Relaxed structures from a DFT study of SiHN(C(CH3)(NCH3))(CH3) adsorbed on Ru(10-11)

They can include metastable forms and reference structures, such as a clean host or a free molecule. Learned potentials proposed many of the starting structures, and made any amorphous part.

A slab (C4H10N2Ru56Si), relaxed in rev-vdW-DF2 with the first 28 atoms held:
73
Lattice="9.7555 0 0 -4.8777 9.4871 0 0 0 25" pbc="T T F"
Ru 3.493 0 6
Ru 8.371 1.355 6
Ru 3.493 2.711 6
Ru -1.385 4.066 6
Ru 3.493 5.421 6
Ru -1.385 6.777 6
Ru 3.493 8.132 6
Ru 0.866 0 6.343
Ru 5.743 1.355 6.343
Ru 0.866 2.711 6.343
Ru 5.744 4.066 6.343
Ru 0.866 5.421 6.343
Ru 5.744 6.777 6.343
Ru 0.866 8.132 6.343
Ru 7.241 0 8.058
Ru 2.363 1.355 8.058
Ru 7.241 2.711 8.058
Ru 2.363 4.066 8.058
Ru -2.515 5.421 8.058
Ru 2.363 6.777 8.058
Ru -2.515 8.132 8.058
Ru 4.614 0 8.401
Ru -0.264 1.355 8.401
Ru 4.614 2.711 8.401
Ru -0.264 4.066 8.401
Ru 4.614 5.421 8.401
Ru -0.264 6.777 8.401
Ru 4.614 8.132 8.401
Ru 1.239 0.009 10.124
Ru 1.207 2.706 10.13
Ru 6.109 4.084 10.128
Ru 1.228 5.423 10.131
Ru 6.095 6.784 10.147
Ru 1.225 8.125 10.146
Ru 6.106 1.363 10.163
Ru 8.357 0.011 10.461
Ru 3.486 1.358 10.507
Ru 8.342 2.718 10.472
Ru 3.476 4.04 10.495
Ru -1.394 5.455 10.497
Ru 3.458 6.769 10.464
Ru -1.394 8.134 10.501
Ru 0.151 1.35 12.129
Ru 0.114 4.061 12.139
Ru 4.999 5.43 12.135
Ru 4.977 8.148 12.105
Ru 5.024 2.721 12.206
Ru 0.192 9.475 12.171
Ru 0.097 6.827 12.265
Ru 7.302 1.385 12.431
Ru 7.216 4.074 12.42
Ru 2.324 5.433 12.408
Ru 2.416 8.111 12.424
Ru 2.313 2.759 12.459
Ru -2.562 6.71 12.49
Ru -2.546 9.481 12.556
Si 3.859 1.33 13.89
N -2.044 8.024 13.982
C -0.596 7.879 14.159
N -0.002 9.206 14.294
H 1.995 8.62 14.81
H 6.477 0.864 15.015
H -3.877 8.28 14.982
H -0.765 5.961 15.129
C 1.195 9.331 15.121
H 0.858 6.654 15.229
C -2.833 8.055 15.234
H 3.815 1.832 15.315
C -0.211 6.899 15.265
H -2.794 7.084 15.752
H -2.446 8.843 15.904
H 0.963 9.148 16.184
H -0.442 7.309 16.266

A slab (C4H10N2Ru56Si), relaxed in rev-vdW-DF2 with the first 28 atoms held:
73
Lattice="9.7555 0 0 -4.8777 9.4871 0 0 0 25" pbc="T T F"
Ru 3.493 0 6
Ru 8.371 1.355 6
Ru 3.493 2.711 6
Ru -1.385 4.066 6
Ru 3.493 5.421 6
Ru -1.385 6.777 6
Ru 3.493 8.132 6
Ru 0.866 0 6.343
Ru 5.743 1.355 6.343
Ru 0.866 2.711 6.343
Ru 5.744 4.066 6.343
Ru 0.866 5.421 6.343
Ru 5.744 6.777 6.343
Ru 0.866 8.132 6.343
Ru 7.241 0 8.058
Ru 2.363 1.355 8.058
Ru 7.241 2.711 8.058
Ru 2.363 4.066 8.058
Ru -2.515 5.421 8.058
Ru 2.363 6.777 8.058
Ru -2.515 8.132 8.058
Ru 4.614 0 8.401
Ru -0.264 1.355 8.401
Ru 4.614 2.711 8.401
Ru -0.264 4.066 8.401
Ru 4.614 5.421 8.401
Ru -0.264 6.777 8.401
Ru 4.614 8.132 8.401
Ru 1.231 0 10.122
Ru 6.085 1.374 10.128
Ru 6.101 4.066 10.105
Ru 6.097 6.781 10.149
Ru 1.24 2.712 10.188
Ru 1.24 5.434 10.166
Ru 1.218 8.141 10.15
Ru 8.349 0.02 10.49
Ru 3.458 1.357 10.476
Ru -1.379 2.726 10.498
Ru 3.475 4.08 10.466
Ru -1.383 5.41 10.498
Ru 3.47 6.796 10.48
Ru -1.406 8.135 10.485
Ru 4.981 0.018 12.142
Ru 5.021 2.706 12.111
Ru 5.035 5.439 12.113
Ru 0.132 6.809 12.137
Ru 5.002 8.123 12.139
Ru 0.121 1.343 12.194
Ru 0.144 4.111 12.187
Ru -2.534 6.791 12.423
Ru 2.336 8.142 12.423
Ru -2.559 9.477 12.419
Ru 7.177 1.305 12.451
Ru 7.194 4.096 12.463
Ru 2.395 5.495 12.502
Ru 2.421 2.702 12.568
Si -1.093 2.674 13.887
N 2.672 4.154 14.107
N 0.307 3.839 14.306
C 1.633 3.266 14.452
H 4.586 4.916 14.553
C 3.818 4.279 15.019
H -0.972 5.348 15.031
H 0.763 5.751 15.125
C 0.026 4.942 15.247
H 8.196 2.351 15.295
H 4.279 3.306 15.252
H 0.998 1.566 15.587
H 2.758 1.78 15.566
C 1.802 2.316 15.616
H 3.483 4.763 15.954
H 0.049 4.563 16.284
H 1.747 2.847 16.585

A slab (C4H10N2Ru56Si), relaxed in rev-vdW-DF2 with the first 28 atoms held:
73
Lattice="9.7555 0 0 -4.8777 9.4871 0 0 0 25" pbc="T T F"
Ru 3.493 0 6
Ru 8.371 1.355 6
Ru 3.493 2.711 6
Ru -1.385 4.066 6
Ru 3.493 5.421 6
Ru -1.385 6.777 6
Ru 3.493 8.132 6
Ru 0.866 0 6.343
Ru 5.743 1.355 6.343
Ru 0.866 2.711 6.343
Ru 5.744 4.066 6.343
Ru 0.866 5.421 6.343
Ru 5.744 6.777 6.343
Ru 0.866 8.132 6.343
Ru 7.241 0 8.058
Ru 2.363 1.355 8.058
Ru 7.241 2.711 8.058
Ru 2.363 4.066 8.058
Ru -2.515 5.421 8.058
Ru 2.363 6.777 8.058
Ru -2.515 8.132 8.058
Ru 4.614 0 8.401
Ru -0.264 1.355 8.401
Ru 4.614 2.711 8.401
Ru -0.264 4.066 8.401
Ru 4.614 5.421 8.401
Ru -0.264 6.777 8.401
Ru 4.614 8.132 8.401
Ru 1.2 0.018 10.13
Ru 1.216 2.719 10.106
Ru 1.2 5.418 10.097
Ru 1.24 8.118 10.119
Ru 6.107 1.364 10.16
Ru 6.092 4.078 10.17
Ru 6.095 6.784 10.151
Ru 8.347 0.011 10.477
Ru 3.473 1.371 10.507
Ru 8.351 2.722 10.479
Ru 3.465 4.065 10.511
Ru -1.425 5.435 10.473
Ru 3.48 6.761 10.5
Ru -1.413 8.161 10.486
Ru 0.164 1.39 12.137
Ru 0.158 4.066 12.122
Ru 0.152 6.771 12.128
Ru 5.01 8.153 12.141
Ru 5.052 2.724 12.18
Ru 4.981 5.418 12.221
Ru 0.152 9.479 12.169
Ru 7.29 1.353 12.435
Ru 7.29 4.093 12.441
Ru -2.526 6.78 12.419
Ru 2.342 8.152 12.412
Ru 2.31 5.46 12.506
Ru -2.562 9.451 12.466
Ru 2.371 2.75 12.594
Si 3.91 1.117 13.946
N 3.772 5.085 13.933
N 4.583 2.811 14.286
C 3.413 3.699 14.263
H 4.18 7.013 14.663
H 6.145 4.024 15.073
C 3.889 6.032 15.063
H 6.397 2.261 15.189
C 5.645 3.06 15.273
H 3.813 0.579 15.359
H 1.655 4.236 15.419
C 2.526 3.573 15.504
H 2.149 2.546 15.607
H 2.936 6.143 15.605
H 4.666 5.697 15.77
H 5.236 3.057 16.298
H 3.074 3.826 16.43

A slab (C4H10N2Ru56Si), relaxed in rev-vdW-DF2 with the first 28 atoms held:
73
Lattice="9.7555 0 0 -4.8777 9.4871 0 0 0 25" pbc="T T F"
Ru 3.493 0 6
Ru 8.371 1.355 6
Ru 3.493 2.711 6
Ru -1.385 4.066 6
Ru 3.493 5.421 6
Ru -1.385 6.777 6
Ru 3.493 8.132 6
Ru 0.866 0 6.343
Ru 5.743 1.355 6.343
Ru 0.866 2.711 6.343
Ru 5.744 4.066 6.343
Ru 0.866 5.421 6.343
Ru 5.744 6.777 6.343
Ru 0.866 8.132 6.343
Ru 7.241 0 8.058
Ru 2.363 1.355 8.058
Ru 7.241 2.711 8.058
Ru 2.363 4.066 8.058
Ru -2.515 5.421 8.058
Ru 2.363 6.777 8.058
Ru -2.515 8.132 8.058
Ru 4.614 0 8.401
Ru -0.264 1.355 8.401
Ru 4.614 2.711 8.401
Ru -0.264 4.066 8.401
Ru 4.614 5.421 8.401
Ru -0.264 6.777 8.401
Ru 4.614 8.132 8.401
Ru 6.11 1.361 10.149
Ru 1.228 2.723 10.122
Ru 6.1 4.069 10.15
Ru 1.217 5.432 10.149
Ru 6.108 6.78 10.123
Ru 1.225 8.132 10.141
Ru 1.228 0.004 10.157
Ru 3.5 1.349 10.482
Ru 8.347 2.713 10.487
Ru 3.471 4.082 10.479
Ru -1.412 5.422 10.482
Ru 3.486 6.779 10.482
Ru -1.378 8.152 10.49
Ru 3.464 9.485 10.494
Ru 0.134 1.379 12.126
Ru 4.993 2.756 12.129
Ru 0.123 4.071 12.134
Ru 5.013 5.428 12.145
Ru 0.102 6.744 12.134
Ru 5.02 0.049 12.172
Ru 5.026 8.15 12.179
Ru 2.366 0.018 12.423
Ru 2.333 2.723 12.406
Ru 7.215 4.086 12.431
Ru 2.34 5.385 12.418
Ru -2.544 6.778 12.415
Ru 7.227 1.373 12.597
Ru 2.358 8.036 12.569
Si 8.918 0.125 13.959
N 5.899 0.493 14.022
C 1.399 8.646 14.416
H 5.049 2.307 14.686
N 2.764 8.439 14.66
H -0.612 8.067 14.9
C 5.262 1.302 15.08
H 0.582 6.792 15.191
H -0.165 0.403 15.285
H 2.735 6.403 15.307
C 0.408 7.874 15.256
H 4.312 0.852 15.412
H 4.296 7.242 15.429
C 3.212 7.363 15.555
H 5.95 1.397 15.939
H 0.481 8.176 16.318
H 2.99 7.633 16.601

A slab (C4H10N2Ru56Si), relaxed in rev-vdW-DF2 with the first 28 atoms held:
73
Lattice="9.7555 0 0 -4.8777 9.4871 0 0 0 25" pbc="T T F"
Ru 3.493 0 6
Ru 8.371 1.355 6
Ru 3.493 2.711 6
Ru -1.385 4.066 6
Ru 3.493 5.421 6
Ru -1.385 6.777 6
Ru 3.493 8.132 6
Ru 0.866 0 6.343
Ru 5.743 1.355 6.343
Ru 0.866 2.711 6.343
Ru 5.744 4.066 6.343
Ru 0.866 5.421 6.343
Ru 5.744 6.777 6.343
Ru 0.866 8.132 6.343
Ru 7.241 0 8.058
Ru 2.363 1.355 8.058
Ru 7.241 2.711 8.058
Ru 2.363 4.066 8.058
Ru -2.515 5.421 8.058
Ru 2.363 6.777 8.058
Ru -2.515 8.132 8.058
Ru 4.614 0 8.401
Ru -0.264 1.355 8.401
Ru 4.614 2.711 8.401
Ru -0.264 4.066 8.401
Ru 4.614 5.421 8.401
Ru -0.264 6.777 8.401
Ru 4.614 8.132 8.401
Ru 1.207 0.005 10.107
Ru 1.226 2.715 10.148
Ru 6.098 4.074 10.15
Ru 1.225 5.428 10.134
Ru 6.091 6.784 10.147
Ru 1.226 8.131 10.129
Ru 6.096 1.355 10.157
Ru 8.343 0.009 10.467
Ru 3.475 1.351 10.505
Ru -1.393 2.718 10.476
Ru 3.474 4.06 10.489
Ru -1.395 5.455 10.494
Ru 3.475 6.762 10.472
Ru -1.416 8.145 10.508
Ru 0.105 1.36 12.143
Ru 0.105 4.096 12.148
Ru 5.033 5.438 12.14
Ru 4.978 8.128 12.124
Ru 5.048 2.729 12.182
Ru 0.135 6.792 12.195
Ru 0.164 9.455 12.282
Ru 7.267 1.373 12.428
Ru 7.227 4.075 12.426
Ru 2.363 5.45 12.413
Ru 2.425 8.125 12.43
Ru -2.574 9.453 12.42
Ru 2.344 2.791 12.521
Ru -2.521 6.78 12.523
H 0.694 2.721 13.373
Si 3.76 1.342 13.784
N -0.177 8.036 13.847
C -1.582 8 14.242
N -2.067 9.351 14.512
H 1.784 8.228 14.648
C 0.751 8.023 14.994
H -1.409 6.034 15.119
H -4.005 8.883 15.243
C -1.911 6.987 15.336
H 1.379 1.092 15.41
H -2.991 6.795 15.397
C 1.724 0.052 15.482
H 0.753 7.045 15.499
H 0.486 8.822 15.711
H -1.574 7.345 16.327
H -2.802 9.341 16.507
